Relaxed crystal structures

RbCaHfF7 (Cmcm), relaxed in HSE06:
{"group": "Cmcm", "cell": {"a": 6.906, "b": 11.225, "c": 8.558}, "sites": [["Rb", "4a", 0, 0, 0], ["Ca", "4c", 0, 0.3105, 0.25], ["Hf", "4c", 0, 0.6946, 0.25], ["F", "4c", 0, 0.5131, 0.25], ["F", "8f", 0, 0.297, 0.5149], ["F", "8g", 0.1745, 0.8473, 0.25], ["F", "8g", 0.209, 0.1441, 0.25]]}

CaZrF6 (Fm-3m), relaxed in HSE06:
{"group": "Fm-3m", "cell": {"a": 8.546}, "sites": [["Zr", "4a", 0, 0, 0], ["Ca", "4b", 0.5, 0.5, 0.5], ["F", "24e", 0.2351, 0, 0]]}

CaPbF6 (Fm-3m), relaxed in HSE06:
{"group": "Fm-3m", "cell": {"a": 8.63}, "sites": [["Pb", "4a", 0, 0, 0], ["Ca", "4b", 0.5, 0.5, 0.5], ["F", "24e", 0.2384, 0, 0]]}

CaPoF6 (Fm-3m), relaxed in HSE06:
{"group": "Fm-3m", "cell": {"a": 8.798}, "sites": [["Po", "4a", 0, 0, 0], ["Ca", "4b", 0.5, 0.5, 0.5], ["F", "24e", 0.2426, 0, 0]]}

CaThF6 (Fm-3m), relaxed in HSE06:
{"group": "Fm-3m", "cell": {"a": 8.991}, "sites": [["Th", "4a", 0, 0, 0], ["Ca", "4b", 0.5, 0.5, 0.5], ["F", "24e", 0.2481, 0, 0]]}

CaPbF6 (Cmcm), relaxed in HSE06:
{"group": "Cmcm", "cell": {"a": 6.441, "b": 12.734, "c": 8.622}, "sites": [["Pb", "4c", 0, 0.1359, 0.25], ["Ca", "4c", 0, 0.86, 0.25], ["F", "8g", 0.2031, 0.0106, 0.25], ["F", "8g", 0.2328, 0.2465, 0.25], ["F", "8f", 0, 0.1415, 0.4893]]}

CaZrF6 (Cmcm), relaxed in HSE06:
{"group": "Cmcm", "cell": {"a": 6.445, "b": 12.55, "c": 8.533}, "sites": [["Zr", "4c", 0, 0.1359, 0.25], ["Ca", "4c", 0, 0.8583, 0.25], ["F", "8g", 0.1971, 0.012, 0.25], ["F", "8g", 0.2336, 0.2424, 0.25], ["F", "8f", 0, 0.142, 0.4855]]}

CaPoF6 (P-1), relaxed in HSE06:
{"group": "P-1", "cell": {"a": 5.501, "b": 5.561, "c": 8.061, "alpha": 93.2, "beta": 109.03, "gamma": 95.22}, "sites": [["Ca", "2i", 0.0654, 0.2527, 0.3572], ["Po", "2i", 0.5032, 0.2434, 0.8269], ["F", "2i", 0.1873, 0.4428, 0.6543], ["F", "2i", 0.2328, 0.9838, 0.2071], ["F", "2i", 0.2591, 0.0138, 0.5844], ["F", "2i", 0.279, 0.4313, 0.0197], ["F", "2i", 0.2867, 0.8784, 0.8947], ["F", "2i", 0.3393, 0.5823, 0.3412]]}

CaTaF7 (Imma), relaxed in HSE06:
{"group": "Imma", "cell": {"a": 11.514, "b": 8.29, "c": 8.556}, "sites": [["Ca", "4a", 0, 0, 0], ["Ta", "4d", 0.25, 0.25, 0.75], ["F", "4e", 0, 0.25, 0.0647], ["F", "16j", 0.1446, 0.0867, 0.8232], ["F", "8i", 0.1761, 0.25, 0.5553]]}

CaTaF7 (Imma), relaxed in HSE06:
{"group": "Imma", "cell": {"a": 11.609, "b": 8.286, "c": 8.43}, "sites": [["Ca", "4a", 0, 0, 0], ["Ta", "4d", 0.25, 0.25, 0.75], ["F", "4e", 0, 0.25, 0.0662], ["F", "16j", 0.1445, 0.0868, 0.8219], ["F", "8i", 0.1792, 0.25, 0.5507]]}

CaNbF7 (Imma), relaxed in HSE06:
{"group": "Imma", "cell": {"a": 11.59, "b": 8.276, "c": 8.426}, "sites": [["Ca", "4a", 0, 0, 0], ["Nb", "4d", 0.25, 0.25, 0.75], ["F", "4e", 0, 0.25, 0.0674], ["F", "16j", 0.1446, 0.0871, 0.8219], ["F", "8i", 0.1794, 0.25, 0.552]]}

CaTaF7 (Cmcm), relaxed in HSE06:
{"group": "Cmcm", "cell": {"a": 6.87, "b": 10.812, "c": 8.504}, "sites": [["Ca", "4c", 0, 0.3053, 0.25], ["Ta", "4c", 0, 0.6983, 0.25], ["F", "4c", 0, 0.5163, 0.25], ["F", "8f", 0, 0.3027, 0.5233], ["F", "8g", 0.1685, 0.8452, 0.25], ["F", "8g", 0.2252, 0.1443, 0.25]]}

CaBiF7 (Imma), relaxed in HSE06:
{"group": "Imma", "cell": {"a": 11.953, "b": 8.308, "c": 8.263}, "sites": [["Ca", "4a", 0, 0, 0], ["Bi", "4d", 0.25, 0.25, 0.75], ["F", "4e", 0, 0.25, 0.0647], ["F", "16j", 0.1391, 0.0785, 0.8132], ["F", "8i", 0.191, 0.25, 0.53]]}

CaTaF7 (P21/m), relaxed in HSE06:
{"group": "P2_1/m", "cell": {"a": 6.179, "b": 5.835, "c": 8.523, "beta": 107.31}, "sites": [["Ca", "2e", 0.1267, 0.25, 0.1863], ["Ta", "2e", 0.3353, 0.25, 0.7236], ["F", "2a", 0, 0, 0], ["F", "2e", 0.2654, 0.25, 0.4884], ["F", "2e", 0.4068, 0.25, 0.9532], ["F", "4f", 0.1146, 0.0157, 0.7045], ["F", "4f", 0.4417, 0.5195, 0.2682]]}

CaTaF7 (Imm2), relaxed in HSE06:
{"group": "Imm2", "cell": {"a": 5.574, "b": 6.371, "c": 7.967}, "sites": [["Ta", "2a", 0, 0, 0], ["Ca", "2a", 0, 0, 0.4577], ["F", "2a", 0, 0, 0.7496], ["F", "4c", 0.2061, 0, 0.1966], ["F", "8e", 0.2267, 0.227, 0.9564]]}

CaTaF7 (Pmmn), relaxed in HSE06:
{"group": "Pmmn", "origin": 2, "cell": {"a": 5.66, "b": 6.213, "c": 7.912}, "sites": [["Ta", "2a", 0.25, 0.25, 0.7754], ["Ca", "2a", 0.25, 0.25, 0.2403], ["F", "2a", 0.25, 0.25, 0.5264], ["F", "4f", 0.4542, 0.25, 0.9756], ["F", "8g", 0.474, 0.4804, 0.7281]]}

CaNbF7 (Pmmn), relaxed in HSE06:
{"group": "Pmmn", "origin": 2, "cell": {"a": 5.654, "b": 6.201, "c": 7.9}, "sites": [["Nb", "2a", 0.25, 0.25, 0.7759], ["Ca", "2a", 0.25, 0.25, 0.2408], ["F", "2a", 0.25, 0.25, 0.5272], ["F", "4f", 0.4541, 0.25, 0.9753], ["F", "8g", 0.4735, 0.4801, 0.7282]]}

CaPoF6 (P42/m), relaxed in HSE06:
{"group": "P4_2/m", "cell": {"a": 5.381, "c": 7.9}, "sites": [["Po", "2e", 0, 0, 0.25], ["Ca", "2b", 0.5, 0.5, 0], ["F", "4j", 0.8365, 0.1761, 0], ["F", "8k", 0.282, 0.2605, 0.1792]]}

CaPoF6 (Pmn21), relaxed in HSE06:
{"group": "Pmn2_1", "cell": {"a": 6.839, "b": 6.325, "c": 4.933}, "sites": [["Po", "2a", 0, 0.1256, 0.059], ["Ca", "2a", 0, 0.6145, 0.498], ["F", "2a", 0, 0.2776, 0.6937], ["F", "2a", 0, 0.8181, 0.8963], ["F", "4b", 0.1988, 0.913, 0.391], ["F", "4b", 0.1833, 0.4001, 0.1848]]}
